Relaxed structures from a DFT study of these cases:
- the Ti-N pair (Ti on Ir's site and interstitial N) in Ir (Fm-3m); 108-site supercell
- Ti on Ir's site in Ir (Fm-3m); 108-site supercell
- interstitial N in Ir (Fm-3m); 108-site supercell

They can include metastable forms, forms that only their symmetry keeps from distorting, and reference structures, such as a clean host or a free molecule. Many lattices were held, and may come from another functional. Learned potentials proposed many of the starting structures, and made any amorphous part.

A supercell with Ti in place of Ir and interstitial N (107 Ir, 1 N and 1 Ti atoms), relaxed in r2SCAN:
109
Lattice="0 -11.5579 0 -11.5579 0 0 0 0 -11.5579" pbc="T T T"
Ir -9.503 -7.577 -9.782
Ti -0.111 -9.742 -9.742
Ir -7.697 -9.639 -9.639
Ir -3.85 -9.635 -9.635
Ir -5.774 -7.71 -9.636
Ir -1.939 -7.708 -9.639
Ir -3.871 -5.758 -9.633
Ir -0.007 -5.77 -9.639
Ir -7.674 -5.748 -9.638
Ir -9.636 -3.848 -9.636
Ir -5.768 -3.841 -9.635
Ir -1.935 -3.847 -9.632
Ir -7.684 -1.945 -9.633
Ir -3.869 -1.943 -9.632
Ir -0.003 -1.923 -9.635
Ir -9.635 -0.012 -9.639
Ir -5.773 -0.009 -9.632
Ir -1.937 -0.011 -9.632
N -10.586 -8.66 -8.66
Ir -5.774 -9.636 -7.71
Ir -1.939 -9.639 -7.708
Ir -7.695 -7.704 -7.704
Ir -3.858 -7.705 -7.705
Ir -9.63 -5.768 -7.704
Ir -5.782 -5.779 -7.708
Ir -1.965 -5.748 -7.709
Ir -7.705 -3.856 -7.708
Ir -3.861 -3.848 -7.7
Ir -0.004 -3.848 -7.71
Ir -9.631 -1.932 -7.705
Ir -5.774 -1.935 -7.7
Ir -1.928 -1.925 -7.702
Ir -7.674 -0.039 -7.709
Ir -3.851 -0.002 -7.702
Ir -0.008 -0.012 -7.708
Ir -9.503 -9.782 -7.577
Ir -0.151 -7.577 -7.577
Ir -3.871 -9.633 -5.758
Ir -0.007 -9.639 -5.77
Ir -9.63 -7.704 -5.768
Ir -5.782 -7.708 -5.779
Ir -7.706 -5.78 -5.78
Ir -3.866 -5.778 -5.778
Ir -9.634 -3.856 -5.779
Ir -5.78 -3.854 -5.78
Ir -1.934 -3.847 -5.774
Ir -7.704 -1.939 -5.778
Ir -3.853 -1.927 -5.783
Ir -0.002 -1.945 -5.758
Ir -5.773 -0.008 -5.774
Ir -1.927 -0.001 -5.777
Ir -7.674 -9.638 -5.748
Ir -1.965 -7.709 -5.748
Ir -0.006 -5.748 -5.748
Ir -9.635 -0.039 -5.748
Ir -7.705 -7.708 -3.856
Ir -9.634 -5.779 -3.856
Ir -5.78 -5.78 -3.854
Ir -7.706 -3.854 -3.854
Ir -3.858 -3.851 -3.851
Ir -5.778 -1.932 -3.851
Ir -1.933 -1.929 -3.851
Ir -3.855 -0.006 -3.851
Ir -9.636 -9.636 -3.848
Ir -5.768 -9.635 -3.841
Ir -1.935 -9.632 -3.847
Ir -3.861 -7.7 -3.848
Ir -0.004 -7.71 -3.848
Ir -1.934 -5.774 -3.847
Ir -0.004 -3.841 -3.841
Ir -9.626 -1.935 -3.848
Ir -7.7 -0.008 -3.847
Ir -0.001 -0.009 -3.847
Ir -7.684 -9.633 -1.945
Ir -3.869 -9.632 -1.943
Ir -0.003 -9.635 -1.923
Ir -9.631 -7.705 -1.932
Ir -5.774 -7.7 -1.935
Ir -1.928 -7.702 -1.925
Ir -7.704 -5.778 -1.939
Ir -3.853 -5.783 -1.927
Ir -0.002 -5.758 -1.945
Ir -5.778 -3.851 -1.932
Ir -1.933 -3.851 -1.929
Ir -9.626 -3.848 -1.935
Ir -7.71 -1.927 -1.927
Ir -3.852 -1.926 -1.926
Ir 0 -1.943 -1.943
Ir -9.628 -0.002 -1.925
Ir -5.778 -0.006 -1.929
Ir -1.929 -0.003 -1.928
Ir -9.635 -9.639 -0.012
Ir -5.773 -9.632 -0.009
Ir -1.937 -9.632 -0.011
Ir -7.674 -7.709 -0.039
Ir -3.851 -7.702 -0.002
Ir -0.008 -7.708 -0.012
Ir -5.773 -5.774 -0.008
Ir -1.927 -5.777 -0.001
Ir -9.635 -5.748 -0.039
Ir -3.855 -3.851 -0.006
Ir -7.7 -3.847 -0.008
Ir -0.001 -3.847 -0.009
Ir -9.628 -1.925 -0.002
Ir -5.778 -1.929 -0.006
Ir -1.929 -1.928 -0.003
Ir -7.703 -0.001 -0.001
Ir -3.855 -0.003 -0.003
Ir 0 -0.011 -0.011

A supercell with Ti in place of Ir and interstitial N (107 Ir, 1 N and 1 Ti atoms), relaxed in r2SCAN:
109
Lattice="0 -11.5579 0 -11.5579 0 0 0 0 -11.5579" pbc="T T T"
Ir 0 -7.712 -11.551
Ir -1.915 -9.631 -11.55
Ir -7.568 -9.489 -9.774
Ir -9.775 -0.141 -9.762
Ir -1.924 -11.547 -9.634
Ir -3.843 -9.631 -9.632
Ti -0.022 -9.617 -9.646
Ir -9.645 -7.704 -9.633
Ir -5.742 -7.671 -9.631
Ir -1.915 -7.713 -9.633
Ir -7.689 -5.759 -9.632
Ir -3.862 -5.756 -9.635
Ir -0.005 -5.783 -9.632
Ir -9.636 -3.858 -9.633
Ir -5.772 -3.857 -9.632
Ir -1.933 -3.862 -9.635
Ir -7.684 -1.955 -9.635
Ir -0.036 -1.954 -9.631
Ir -3.865 -1.949 -9.632
Ir -5.764 -0.002 -9.636
N -8.669 -10.588 -8.675
Ir -0.01 -11.548 -7.715
Ir -5.764 -9.627 -7.703
Ir -1.924 -9.629 -7.716
Ir -7.706 -7.694 -7.701
Ir -3.847 -7.699 -7.707
Ir -0.035 -7.681 -7.711
Ir -9.633 -5.777 -7.703
Ir -5.773 -5.777 -7.702
Ir -1.932 -5.776 -7.703
Ir -7.705 -3.857 -7.701
Ir -3.845 -3.859 -7.7
Ir -0.006 -3.856 -7.707
Ir -5.748 -1.958 -7.7
Ir -9.638 -1.937 -7.7
Ir -1.929 -1.929 -7.706
Ir -3.844 -0.002 -7.703
Ir -9.775 -9.501 -7.565
Ir -7.572 -0.135 -7.57
Ir -7.684 -9.628 -5.75
Ir -3.865 -9.631 -5.757
Ir -0.036 -9.632 -5.751
Ir -5.777 -7.701 -5.779
Ir -1.936 -7.701 -5.777
Ir -7.707 -5.778 -5.775
Ir -3.851 -5.779 -5.782
Ir -0.006 -5.754 -5.758
Ir -9.629 -3.856 -5.774
Ir -5.774 -3.861 -5.773
Ir -1.93 -3.852 -5.779
Ir -3.842 -1.929 -5.777
Ir -0.002 -1.942 -5.763
Ir -9.638 -0.005 -5.768
Ir -1.929 0.001 -5.776
Ir -9.634 -7.671 -5.749
Ir -7.707 -1.959 -5.746
Ir -5.748 -0.005 -5.747
Ir -7.706 -7.697 -3.851
Ir -3.852 -7.7 -3.851
Ir -5.779 -5.776 -3.852
Ir -1.933 -5.775 -3.851
Ir -3.852 -3.854 -3.851
Ir 0 -3.853 -3.852
Ir -1.93 -1.926 -3.853
Ir -0.006 -11.556 -3.849
Ir -9.636 -9.631 -3.847
Ir -5.772 -9.631 -3.849
Ir -1.933 -9.628 -3.844
Ir -0.005 -7.701 -3.844
Ir -9.63 -5.773 -3.847
Ir -7.702 -3.859 -3.846
Ir -9.629 -1.931 -3.85
Ir -5.774 -1.932 -3.844
Ir -7.705 -0.004 -3.848
Ir -3.845 -0.006 -3.847
Ir -0.006 -1.947 -1.951
Ir -7.689 -9.631 -1.946
Ir -3.862 -9.628 -1.949
Ir -0.005 -9.631 -1.922
Ir -9.632 -7.699 -1.926
Ir -5.776 -7.696 -1.935
Ir -1.928 -7.705 -1.925
Ir -7.705 -5.773 -1.932
Ir -3.848 -5.778 -1.927
Ir -0.001 -5.762 -1.944
Ir -9.63 -3.859 -1.932
Ir -5.779 -3.854 -1.929
Ir -1.933 -3.854 -1.93
Ir -7.707 -1.93 -1.927
Ir -3.851 -1.924 -1.926
Ir -9.633 -0.002 -1.928
Ir -5.773 -0.004 -1.928
Ir -1.932 -0.002 -1.929
Ir -3.847 -11.557 -0.007
Ir -0.035 -11.552 -0.024
Ir -9.645 -9.63 -0.001
Ir -5.742 -9.632 -0.034
Ir -7.71 -7.67 -0.035
Ir -3.841 -7.7 -0.005
Ir -9.632 -5.779 -0.006
Ir -5.776 -5.771 -0.009
Ir -1.928 -5.78 -0.001
Ir -7.706 -3.855 -0.008
Ir -3.852 -3.854 -0.005
Ir -0.005 -3.862 -0.005
Ir -9.634 -1.956 -0.034
Ir -5.777 -1.927 -0.005
Ir -1.936 -1.929 -0.005
Ir -7.706 -0.004 -0.012

A supercell with Ti in place of Ir and interstitial N (107 Ir, 1 N and 1 Ti atoms), relaxed in r2SCAN:
109
Lattice="0 -11.5579 0 -11.5579 0 0 0 0 -11.5579" pbc="T T T"
Ir -9.638 -9.629 -11.553
Ir -5.815 -9.596 -11.555
Ir -11.556 -7.711 -11.553
Ir -11.523 -3.889 -11.555
Ir -11.544 -11.543 -11.55
Ir -1.912 -9.617 -11.55
N -2.878 -0.951 -10.611
Ir -5.791 -11.55 -9.627
Ir -9.636 -11.545 -9.629
Ti -11.534 -9.607 -9.643
Ir -7.716 -9.625 -9.632
Ir -3.845 -9.621 -9.626
Ir -9.642 -7.716 -9.63
Ir -5.786 -7.703 -9.632
Ir -1.913 -7.71 -9.629
Ir -11.551 -5.789 -9.632
Ir -7.705 -5.779 -9.63
Ir -3.87 -5.767 -9.63
Ir -9.629 -3.86 -9.632
Ir -5.813 -3.886 -9.634
Ir -1.919 -3.865 -9.627
Ir -11.548 -1.918 -9.626
Ir -7.693 -1.943 -9.63
Ir -1.78 -11.412 -9.477
Ir -3.98 -2.053 -9.499
Ir -11.517 -11.554 -7.672
Ir -3.859 -11.554 -7.682
Ir -9.636 -9.628 -7.709
Ir -5.78 -9.629 -7.706
Ir -1.922 -9.591 -7.672
Ir -11.555 -7.709 -7.709
Ir -7.71 -7.706 -7.705
Ir -3.85 -7.702 -7.701
Ir -9.632 -5.784 -7.705
Ir -5.784 -5.787 -7.7
Ir -1.927 -5.783 -7.701
Ir -11.555 -3.854 -7.706
Ir -7.713 -3.857 -7.7
Ir -3.854 -3.882 -7.673
Ir -9.629 -1.924 -7.701
Ir -5.809 -1.927 -7.673
Ir -1.923 -1.932 -7.682
Ir -7.71 0 -7.701
Ir -9.622 -11.555 -5.773
Ir -11.554 -9.627 -5.773
Ir -7.693 -9.632 -5.764
Ir -3.866 -9.626 -5.764
Ir -9.63 -7.704 -5.778
Ir -5.78 -7.7 -5.78
Ir -1.923 -7.695 -5.773
Ir -7.71 -5.784 -5.78
Ir -3.853 -5.785 -5.777
Ir 0 -5.766 -5.764
Ir -9.626 -3.854 -5.78
Ir -5.784 -3.857 -5.77
Ir -1.929 -3.859 -5.776
Ir -11.552 -1.94 -5.764
Ir -7.711 -1.927 -5.777
Ir -3.854 -1.928 -5.775
Ir -5.785 -0.003 -5.776
Ir -1.925 0.001 -5.775
Ir -9.631 -9.632 -3.853
Ir -5.787 -9.625 -3.865
Ir -1.925 -9.625 -3.854
Ir -7.708 -7.698 -3.857
Ir -3.856 -7.692 -3.86
Ir 0 -7.704 -3.853
Ir -9.625 -5.781 -3.857
Ir -5.779 -5.778 -3.854
Ir -1.929 -5.786 -3.86
Ir -11.552 -3.86 -3.865
Ir -7.705 -3.853 -3.854
Ir -3.854 -3.858 -3.855
Ir -9.618 -1.93 -3.86
Ir -5.784 -1.928 -3.855
Ir -1.928 -1.926 -3.858
Ir -11.551 0.001 -3.854
Ir -7.712 -0.002 -3.86
Ir -3.853 -0.001 -3.858
Ir -3.871 -9.597 -1.977
Ir -1.927 -3.884 -1.961
Ir -11.523 -1.945 -1.977
Ir -5.81 -0.001 -1.961
Ir -1.922 -11.553 -1.937
Ir -7.698 -9.627 -1.948
Ir 0.001 -9.631 -1.921
Ir -9.631 -7.704 -1.923
Ir -5.784 -7.692 -1.932
Ir -1.928 -7.705 -1.928
Ir -11.554 -5.771 -1.948
Ir -7.708 -5.782 -1.925
Ir -3.85 -5.782 -1.928
Ir -9.618 -3.858 -1.932
Ir -5.779 -3.853 -1.928
Ir -7.708 -1.923 -1.928
Ir -3.853 -1.927 -1.937
Ir -9.631 -0.002 -1.928
Ir -3.988 -11.412 -0.143
Ir -1.78 -2.061 -0.143
Ir -7.715 -7.699 -0.005
Ir -3.852 -7.702 -0.001
Ir -9.625 -5.789 -0.005
Ir -5.784 -5.78 -0.004
Ir -1.926 -5.786 0
Ir -7.706 -3.857 -0.004
Ir -3.856 -3.864 -0.006
Ir -9.628 -1.926 -0.001
Ir -5.79 -1.93 -0.006
Ir -7.712 0.001 0
